Relaxed structures from a DFT study of Ru on Au's site at the coherent twin boundary on (111) in Au (Fm-3m)

They can include metastable forms and reference structures, such as a clean host or a free molecule. Learned potentials proposed many of the starting structures, and made any amorphous part.

A guest at one site (Au167Ru, net moment 1.8 μB), relaxed in r2SCAN:
168
Lattice="8.7494 -5.0515 0 0 10.1029 0 0 0 33.4003" pbc="T T T"
Au 5.842 -3.373 2.369
Au 1.459 -0.842 2.36
Au 4.377 -0.844 2.357
Au 7.292 -0.839 2.357
Au 0 1.685 2.36
Au 2.908 1.679 2.369
Au 5.83 1.683 2.357
Au 1.458 4.213 2.357
Au 4.372 4.207 2.357
Au 7.29 4.209 2.36
Au 0 6.745 2.369
Au 2.92 6.734 2.357
Au 2.932 -1.693 4.731
Au 5.842 -1.687 4.743
Au 4.367 0.836 4.743
Au 7.29 0.852 4.743
Au 0 3.385 4.731
Au 2.907 3.364 4.743
Au 5.818 3.359 4.731
Au 1.46 5.903 4.743
Au 4.382 5.887 4.743
Au 7.311 -4.221 4.762
Au 1.438 0.83 4.762
Au 0 8.442 4.762
Au 7.313 -2.556 7.128
Au 4.376 -2.527 7.128
Ru 0 0 7.128
Au 2.879 -0.004 7.128
Au 5.833 0 7.128
Au 1.436 2.496 7.128
Au 4.373 2.525 7.128
Au 7.306 2.56 7.128
Au 5.87 5.048 7.128
Au 0 5.053 7.128
Au 2.916 5.051 7.128
Au 1.443 7.611 7.128
Au 7.311 -4.221 9.494
Au 2.932 -1.693 9.525
Au 5.842 -1.687 9.513
Au 1.438 0.83 9.494
Au 4.367 0.836 9.513
Au 7.29 0.852 9.513
Au 0 3.385 9.525
Au 2.907 3.364 9.513
Au 5.818 3.359 9.525
Au 1.46 5.903 9.513
Au 4.382 5.887 9.513
Au 0 8.442 9.494
Au 5.842 -3.373 11.888
Au 1.459 -0.842 11.897
Au 4.377 -0.844 11.899
Au 7.292 -0.839 11.899
Au 0 1.685 11.897
Au 2.908 1.679 11.888
Au 5.83 1.683 11.899
Au 1.458 4.213 11.899
Au 4.372 4.207 11.899
Au 7.29 4.209 11.897
Au 0 6.745 11.888
Au 2.92 6.734 11.899
Au 4.376 -2.527 14.281
Au 7.291 -2.525 14.28
Au 0 0 14.28
Au 2.917 0 14.28
Au 5.833 0 14.281
Au 1.459 2.526 14.28
Au 4.373 2.525 14.281
Au 7.291 2.525 14.28
Au 0 5.053 14.281
Au 2.916 5.051 14.281
Au 5.832 5.052 14.28
Au 1.459 7.576 14.28
Au 7.292 -4.21 16.663
Au 2.916 -1.683 16.665
Au 5.833 -1.684 16.665
Au 1.458 0.842 16.663
Au 4.375 0.842 16.665
Au 7.291 0.842 16.665
Au 0 3.367 16.665
Au 2.916 3.368 16.665
Au 5.834 3.368 16.665
Au 1.458 5.893 16.665
Au 4.375 5.893 16.665
Au 0 8.42 16.663
Au 5.833 -3.368 19.049
Au 1.457 -0.841 19.049
Au 4.375 -0.843 19.049
Au 7.292 -0.842 19.049
Au 0 1.683 19.049
Au 2.916 1.684 19.049
Au 5.832 1.684 19.049
Au 1.458 4.21 19.049
Au 4.375 4.209 19.049
Au 7.292 4.21 19.049
Au 0 6.735 19.049
Au 2.917 6.736 19.049
Au 4.375 -2.526 21.435
Au 7.291 -2.525 21.433
Au 0 0 21.434
Au 2.917 0 21.433
Au 5.833 0 21.431
Au 1.458 2.526 21.433
Au 4.374 2.525 21.435
Au 7.291 2.526 21.433
Au 0 5.052 21.435
Au 2.916 5.051 21.431
Au 5.833 5.051 21.433
Au 1.459 7.577 21.433
Au 7.292 -4.21 23.828
Au 2.916 -1.684 23.828
Au 5.834 -1.683 23.828
Au 1.458 0.842 23.828
Au 4.375 0.841 23.828
Au 7.29 0.842 23.828
Au 0 3.367 23.828
Au 2.916 3.368 23.828
Au 5.833 3.368 23.828
Au 1.459 5.894 23.828
Au 4.374 5.892 23.828
Au 0 8.42 23.828
Au 4.375 -2.526 26.222
Au 7.291 -2.525 26.224
Au 0 0 26.223
Au 2.917 0 26.224
Au 5.833 0 26.225
Au 1.458 2.526 26.224
Au 4.374 2.525 26.222
Au 7.291 2.526 26.224
Au 0 5.052 26.222
Au 2.916 5.051 26.225
Au 5.833 5.051 26.224
Au 1.459 7.577 26.224
Au 5.833 -3.368 28.608
Au 1.457 -0.841 28.608
Au 4.375 -0.843 28.608
Au 7.292 -0.842 28.608
Au 0 1.683 28.608
Au 2.916 1.684 28.608
Au 5.832 1.684 28.608
Au 1.458 4.21 28.608
Au 4.375 4.209 28.608
Au 7.292 4.21 28.608
Au 0 6.735 28.608
Au 2.917 6.736 28.608
Au 7.292 -4.21 30.994
Au 2.916 -1.683 30.992
Au 5.833 -1.684 30.992
Au 1.458 0.842 30.994
Au 4.375 0.842 30.992
Au 7.291 0.842 30.992
Au 0 3.367 30.992
Au 2.916 3.368 30.992
Au 5.834 3.368 30.992
Au 1.458 5.893 30.992
Au 4.375 5.893 30.992
Au 0 8.42 30.994
Au 4.376 -2.527 33.375
Au 7.291 -2.525 33.377
Au 0 0 33.377
Au 2.917 0 33.377
Au 5.833 0 33.376
Au 1.459 2.526 33.377
Au 4.373 2.525 33.375
Au 7.291 2.525 33.377
Au 0 5.053 33.375
Au 2.916 5.051 33.376
Au 5.832 5.052 33.377
Au 1.459 7.576 33.377

A guest at one site (Au167Ru, net moment 1.9 μB), relaxed in r2SCAN:
168
Lattice="8.7494 -5.0515 0 0 10.1029 0 0 0 33.4003" pbc="T T T"
Au 4.389 -0.85 2.349
Au 1.458 4.226 2.349
Au 7.277 4.202 2.349
Au 1.458 -0.823 2.381
Au 7.299 -0.844 2.359
Au 0.017 1.674 2.381
Au 2.9 1.674 2.381
Au 5.827 1.678 2.359
Au 8.747 1.692 2.359
Au 4.366 4.208 2.359
Au 2.919 6.743 2.359
Au 5.839 6.729 2.359
Au 7.323 -4.21 4.734
Au 2.901 -1.656 4.734
Au 5.833 -1.684 4.734
Ru 1.458 0.842 4.729
Au 4.343 0.842 4.734
Au 7.291 0.842 4.735
Au 0.016 3.34 4.734
Au 2.9 3.34 4.734
Au 5.833 3.368 4.734
Au 1.458 5.893 4.734
Au 4.375 5.893 4.735
Au 0.016 8.447 4.734
Au 7.273 -2.515 7.129
Au 0.021 0.012 7.097
Au 2.896 0.012 7.097
Au 5.824 0.007 7.122
Au 8.748 -0.011 7.122
Au 1.458 2.502 7.097
Au 4.393 2.536 7.129
Au 7.301 2.53 7.122
Au 2.918 5.041 7.122
Au 5.841 5.058 7.122
Au 1.458 7.556 7.129
Au 4.365 7.581 7.122
Au 2.918 -1.679 9.511
Au 5.833 -1.684 9.516
Au 1.458 0.842 9.515
Au 4.371 0.838 9.511
Au 7.291 0.842 9.514
Au 0.005 3.367 9.511
Au 2.912 3.367 9.511
Au 5.833 3.367 9.516
Au 8.748 3.372 9.511
Au 1.458 5.894 9.516
Au 4.375 5.893 9.514
Au 7.295 5.89 9.511
Au 5.832 -3.367 11.897
Au 1.458 -0.843 11.897
Au 4.375 -0.842 11.899
Au 7.29 -0.842 11.897
Au -0.001 1.684 11.897
Au 2.917 1.684 11.897
Au 5.834 1.684 11.897
Au 1.458 4.21 11.899
Au 4.375 4.21 11.897
Au 7.291 4.209 11.899
Au 0 6.734 11.897
Au 2.916 6.734 11.897
Au 7.291 -2.526 14.28
Au 0 0 14.281
Au 2.916 0 14.281
Au 5.832 0.002 14.283
Au 8.748 -0.001 14.283
Au 1.458 2.526 14.281
Au 4.375 2.526 14.28
Au 7.293 2.525 14.283
Au 2.918 5.05 14.283
Au 5.833 5.053 14.283
Au 1.458 7.577 14.28
Au 4.373 7.577 14.283
Au 7.292 -4.209 16.667
Au 2.916 -1.684 16.667
Au 5.833 -1.684 16.665
Au 1.458 0.842 16.664
Au 4.374 0.842 16.667
Au 7.291 0.842 16.668
Au 0 3.367 16.667
Au 2.917 3.367 16.667
Au 5.833 3.368 16.665
Au 1.458 5.893 16.665
Au 4.375 5.893 16.668
Au 0.001 8.419 16.667
Au 5.833 -3.367 19.051
Au 1.458 -0.841 19.051
Au 4.375 -0.842 19.05
Au 7.291 -0.843 19.051
Au 0.001 1.683 19.051
Au 2.916 1.683 19.051
Au 5.833 1.684 19.051
Au 1.458 4.209 19.05
Au 4.375 4.209 19.051
Au 7.291 4.21 19.05
Au 0.001 6.735 19.051
Au 2.916 6.735 19.051
Au 4.374 -2.526 21.435
Au 7.292 -2.526 21.435
Au 0 0 21.436
Au 2.917 0 21.436
Au 5.833 0.001 21.435
Au 1.458 2.526 21.436
Au 4.374 2.526 21.435
Au 7.292 2.525 21.435
Au -0.001 5.051 21.435
Au 2.917 5.051 21.435
Au 5.833 5.052 21.435
Au 1.458 7.578 21.435
Au 7.291 -4.21 23.831
Au 2.917 -1.684 23.831
Au 5.833 -1.684 23.829
Au 1.458 0.842 23.831
Au 4.375 0.842 23.831
Au 7.291 0.842 23.832
Au 0 3.368 23.831
Au 2.917 3.368 23.831
Au 5.832 3.367 23.829
Au 1.458 5.894 23.829
Au 4.375 5.893 23.832
Au 0 8.419 23.831
Au 4.375 -2.525 26.225
Au 7.292 -2.526 26.226
Au 0 0 26.226
Au 2.916 0 26.226
Au 5.833 -0.001 26.225
Au 1.458 2.526 26.226
Au 4.374 2.525 26.226
Au 7.291 2.526 26.225
Au 0.001 5.052 26.225
Au 2.916 5.052 26.225
Au 5.833 5.051 26.225
Au 1.458 7.578 26.226
Au 5.833 -3.368 28.609
Au 1.458 -0.841 28.612
Au 4.374 -0.842 28.61
Au 7.292 -0.842 28.609
Au 0.001 1.683 28.612
Au 2.916 1.683 28.612
Au 5.832 1.683 28.609
Au 1.458 4.209 28.61
Au 4.374 4.209 28.609
Au 7.292 4.21 28.61
Au 0 6.736 28.609
Au 2.917 6.736 28.609
Au 7.291 -4.21 30.996
Au 2.916 -1.684 30.996
Au 5.835 -1.685 30.992
Au 1.458 0.842 30.998
Au 4.374 0.842 30.996
Au 7.291 0.842 30.991
Au 0 3.367 30.996
Au 2.916 3.367 30.996
Au 5.831 3.366 30.992
Au 1.458 5.896 30.992
Au 4.375 5.893 30.991
Au 0 8.419 30.996
Au 4.378 -2.527 33.373
Au 7.299 -2.53 33.386
Au 2.917 -0.001 33.381
Au 5.836 -0.002 33.373
Au 1.458 2.527 33.381
Au 4.367 2.521 33.386
Au 7.288 2.524 33.373
Au 5.83 5.049 33.373
Au 0 5.055 33.373
Au 2.916 5.055 33.373
Au 8.748 5.051 33.381
Au 1.458 7.586 33.386

A guest at one site (Au167Ru, net moment 1.8 μB), relaxed in r2SCAN:
168
Lattice="8.7494 -5.0515 0 0 10.1029 0 0 0 33.4003" pbc="T T T"
Au 2.916 0.02 0
Au 1.476 2.516 0
Au 4.357 2.516 0
Au 5.833 -3.368 2.352
Au 1.474 -0.814 2.352
Au 4.359 -0.814 2.352
Au 7.291 -0.842 2.352
Au 0.032 1.684 2.352
Ru 2.916 1.684 2.352
Au 5.801 1.684 2.352
Au 1.474 4.182 2.352
Au 4.359 4.182 2.352
Au 7.291 4.21 2.352
Au 0 6.735 2.352
Au 2.916 6.735 2.352
Au 7.297 -4.203 4.727
Au 5.824 -1.682 4.727
Au 8.735 -1.676 4.737
Au 7.285 0.848 4.727
Au 1.476 0.852 4.704
Au 4.357 0.852 4.704
Au 2.916 3.347 4.704
Au 5.847 3.376 4.737
Au 1.456 5.885 4.727
Au 4.377 5.885 4.727
Au 0.008 8.421 4.727
Au 2.916 8.403 4.737
Au 7.288 -2.522 7.125
Au 0.009 0.005 7.108
Au 2.916 -0.001 7.117
Au 5.824 0.005 7.108
Au 8.744 0.001 7.125
Au 1.457 2.526 7.117
Au 4.376 2.526 7.117
Au 7.295 2.529 7.125
Au 2.916 5.041 7.108
Au 5.838 5.053 7.125
Au 1.46 7.572 7.125
Au 4.373 7.572 7.125
Au 2.916 -1.685 9.517
Au 5.834 -1.683 9.515
Au 1.459 0.842 9.511
Au 4.374 0.842 9.511
Au 7.291 0.841 9.515
Au -0.001 3.368 9.517
Au 2.916 3.367 9.511
Au 5.834 3.368 9.517
Au 8.748 3.368 9.515
Au 1.459 5.894 9.515
Au 4.374 5.894 9.515
Au 7.291 5.892 9.515
Au 5.833 -3.368 11.902
Au 1.458 -0.842 11.897
Au 4.375 -0.842 11.897
Au 7.291 -0.842 11.901
Au 0 1.683 11.897
Au 2.916 1.684 11.897
Au 5.833 1.683 11.897
Au 1.458 4.21 11.897
Au 4.375 4.21 11.897
Au 7.291 4.21 11.901
Au 0 6.735 11.902
Au 2.916 6.735 11.901
Au 4.374 -2.524 14.284
Au 7.293 -2.526 14.284
Au 0 0 14.283
Au 2.916 0 14.282
Au 5.832 0 14.283
Au 1.459 2.526 14.282
Au 4.374 2.526 14.282
Au 7.29 2.525 14.284
Au 0.001 5.05 14.284
Au 2.916 5.051 14.283
Au 5.832 5.05 14.284
Au 1.459 7.579 14.284
Au 7.291 -4.21 16.668
Au 2.916 -1.684 16.669
Au 5.833 -1.684 16.668
Au 1.459 0.842 16.667
Au 4.374 0.842 16.667
Au 7.291 0.842 16.668
Au 0 3.368 16.669
Au 2.916 3.367 16.667
Au 5.833 3.368 16.669
Au 1.459 5.893 16.668
Au 4.374 5.893 16.668
Au 0 8.419 16.668
Au 5.833 -3.368 19.053
Au 1.458 -0.842 19.052
Au 4.375 -0.842 19.052
Au 7.292 -0.842 19.053
Au 0 1.683 19.052
Au 2.916 1.684 19.052
Au 5.833 1.683 19.052
Au 1.459 4.21 19.052
Au 4.374 4.21 19.052
Au 7.291 4.209 19.053
Au 0 6.735 19.053
Au 2.916 6.736 19.053
Au 4.375 -2.525 21.437
Au 7.292 -2.526 21.437
Au 0 0 21.436
Au 2.916 0.001 21.437
Au 5.833 0 21.436
Au 1.459 2.525 21.437
Au 4.374 2.525 21.437
Au 7.291 2.526 21.437
Au 0 5.051 21.437
Au 2.916 5.052 21.436
Au 5.833 5.051 21.437
Au 1.458 7.578 21.437
Au 7.292 -4.21 23.832
Au 2.916 -1.684 23.833
Au 5.833 -1.683 23.832
Au 1.458 0.842 23.833
Au 4.375 0.842 23.833
Au 7.291 0.841 23.832
Au 0 3.368 23.833
Au 2.916 3.367 23.833
Au 5.833 3.368 23.833
Au 1.459 5.893 23.832
Au 4.374 5.893 23.832
Au 0 8.42 23.832
Au 4.375 -2.525 26.227
Au 7.292 -2.526 26.227
Au 0 0 26.228
Au 2.916 0.001 26.23
Au 5.833 0 26.228
Au 1.459 2.525 26.23
Au 4.374 2.525 26.23
Au 7.291 2.525 26.227
Au 0.001 5.051 26.227
Au 2.916 5.051 26.228
Au 5.832 5.051 26.227
Au 1.458 7.578 26.227
Au 5.833 -3.368 28.609
Au 1.458 -0.841 28.613
Au 4.374 -0.841 28.613
Au 7.293 -0.843 28.61
Au 0 1.684 28.613
Au 2.916 1.684 28.616
Au 5.832 1.684 28.613
Au 1.458 4.209 28.613
Au 4.374 4.209 28.613
Au 7.289 4.208 28.61
Au 0 6.735 28.609
Au 2.916 6.738 28.61
Au 2.916 -1.675 31.005
Au 5.837 -1.686 30.991
Au 1.457 0.841 30.999
Au 4.376 0.841 30.999
Au 7.295 0.839 30.991
Au 0.008 3.363 31.005
Au 2.916 3.369 30.999
Au 5.825 3.363 31.005
Au 8.745 3.366 30.991
Au 1.459 5.898 30.991
Au 4.374 5.898 30.991
Au 7.288 5.891 30.991
Au 4.377 -2.517 33.377
Au 7.297 -2.532 33.377
Au 5.847 -0.008 33.366
Au 7.285 2.519 33.377
Au 0.008 5.049 33.377
Au 5.825 5.049 33.377
Au 8.735 5.043 33.366
Au 2.916 5.068 33.366
Au 1.456 7.586 33.377

A guest at one site (Au167Ru, net moment 1.8 μB), relaxed in r2SCAN:
168
Lattice="8.7494 -5.0515 0 0 10.1029 0 0 0 33.4003" pbc="T T T"
Au 7.289 -0.85 2.344
Au 1.441 -0.832 2.321
Au 4.369 -0.836 2.344
Au 0 1.664 2.321
Au 5.841 1.686 2.344
Au 1.461 4.201 2.344
Au 4.381 4.216 2.344
Au 7.309 4.22 2.321
Au 2.908 6.737 2.344
Au 5.819 -3.359 2.355
Au 2.931 1.692 2.355
Au 0 6.719 2.355
Au 7.29 -4.209 4.722
Au 2.908 -1.679 4.716
Au 5.829 -1.682 4.731
Au 1.459 0.842 4.722
Au 4.378 0.844 4.731
Au 7.291 0.838 4.731
Au 0 3.358 4.716
Au 2.92 3.369 4.731
Au 5.841 3.372 4.716
Au 1.458 5.889 4.731
Au 4.371 5.896 4.731
Au 0 8.418 4.722
Au 4.373 -2.525 7.122
Au 7.292 -2.525 7.119
Au 0 0 7.116
Au 2.916 -0.001 7.119
Au 5.833 0 7.123
Au 1.458 2.526 7.119
Au 4.376 2.527 7.122
Au 7.291 2.526 7.119
Au 0 5.05 7.122
Au 2.916 5.051 7.123
Au 5.833 5.051 7.119
Au 1.459 7.577 7.119
Au 7.292 -4.21 9.513
Au 2.916 -1.684 9.515
Au 5.834 -1.684 9.517
Au 1.458 0.842 9.513
Au 4.374 0.841 9.517
Au 7.291 0.843 9.517
Au 0 3.368 9.515
Au 2.916 3.367 9.517
Au 5.833 3.368 9.515
Au 1.458 5.894 9.517
Au 4.375 5.893 9.517
Au 0 8.42 9.513
Au 5.833 -3.368 11.9
Au 1.458 -0.842 11.899
Au 4.374 -0.843 11.901
Au 7.292 -0.842 11.901
Au 0 1.683 11.899
Au 2.916 1.684 11.9
Au 5.833 1.685 11.901
Au 1.457 4.209 11.901
Au 4.375 4.209 11.901
Au 7.292 4.21 11.899
Au 0 6.736 11.9
Au 2.917 6.736 11.901
Au 4.375 -2.526 14.288
Au 7.291 -2.526 14.285
Au 0 0 14.285
Au 2.917 0 14.285
Au 5.833 0 14.283
Au 1.458 2.526 14.285
Au 4.374 2.525 14.288
Au 7.291 2.526 14.285
Au 0 5.052 14.288
Au 2.916 5.051 14.283
Au 5.833 5.051 14.285
Au 1.458 7.577 14.285
Au 7.291 -4.21 16.669
Au 2.916 -1.684 16.67
Au 5.834 -1.683 16.67
Au 1.458 0.842 16.669
Au 4.375 0.841 16.67
Au 7.29 0.843 16.67
Au 0 3.367 16.67
Au 2.915 3.368 16.67
Au 5.833 3.368 16.67
Au 1.459 5.894 16.67
Au 4.375 5.892 16.67
Au 0 8.419 16.669
Au 5.832 -3.367 19.053
Au 1.458 -0.842 19.055
Au 4.374 -0.842 19.055
Au 7.292 -0.842 19.055
Au 0 1.683 19.055
Au 2.917 1.684 19.053
Au 5.833 1.684 19.055
Au 1.458 4.209 19.055
Au 4.375 4.209 19.055
Au 7.292 4.21 19.055
Au 0 6.735 19.053
Au 2.916 6.736 19.055
Au 4.375 -2.526 21.44
Au 7.292 -2.526 21.439
Au 0 0 21.44
Au 2.916 0 21.439
Au 5.833 0 21.437
Au 1.458 2.525 21.439
Au 4.374 2.525 21.44
Au 7.291 2.526 21.439
Au 0 5.052 21.44
Au 2.916 5.051 21.437
Au 5.834 5.051 21.439
Au 1.458 7.578 21.439
Au 7.292 -4.21 23.836
Au 2.916 -1.684 23.835
Au 5.833 -1.684 23.833
Au 1.457 0.841 23.836
Au 4.375 0.842 23.833
Au 7.291 0.842 23.833
Au 0 3.368 23.835
Au 2.916 3.368 23.833
Au 5.833 3.368 23.835
Au 1.458 5.893 23.833
Au 4.375 5.893 23.833
Au 0 8.42 23.836
Au 4.377 -2.527 26.228
Au 7.291 -2.526 26.231
Au 0 0 26.234
Au 2.916 0 26.231
Au 5.833 0 26.227
Au 1.458 2.525 26.231
Au 4.372 2.524 26.228
Au 7.291 2.526 26.231
Au 0 5.054 26.228
Au 2.916 5.051 26.227
Au 5.833 5.051 26.231
Au 1.458 7.578 26.231
Au 5.841 -3.372 28.623
Au 1.459 -0.842 28.617
Au 4.378 -0.844 28.608
Au 7.292 -0.838 28.608
Au 0 1.685 28.617
Au 2.908 1.679 28.623
Au 5.829 1.682 28.608
Au 1.458 4.214 28.608
Au 4.371 4.207 28.608
Au 7.29 4.209 28.617
Au 0 6.744 28.623
Au 2.92 6.734 28.608
Au 7.309 -4.22 31.018
Au 2.931 -1.692 30.984
Au 5.841 -1.686 30.995
Au 1.441 0.832 31.018
Au 4.369 0.836 30.995
Au 7.289 0.85 30.995
Au 0 3.384 30.984
Au 2.908 3.366 30.995
Au 5.819 3.359 30.984
Au 1.461 5.902 30.995
Au 4.381 5.887 30.995
Au 0 8.439 31.018
Au 7.307 -2.553 33.37
Au 4.375 -2.526 33.37
Ru 0 0 33.37
Au 2.885 0 33.37
Au 5.833 0 33.369
Au 1.442 2.498 33.37
Au 4.375 2.526 33.37
Au 7.307 2.553 33.37
Au 0 5.052 33.37
Au 2.916 5.051 33.369
Au 5.865 5.051 33.37
Au 1.442 7.605 33.37
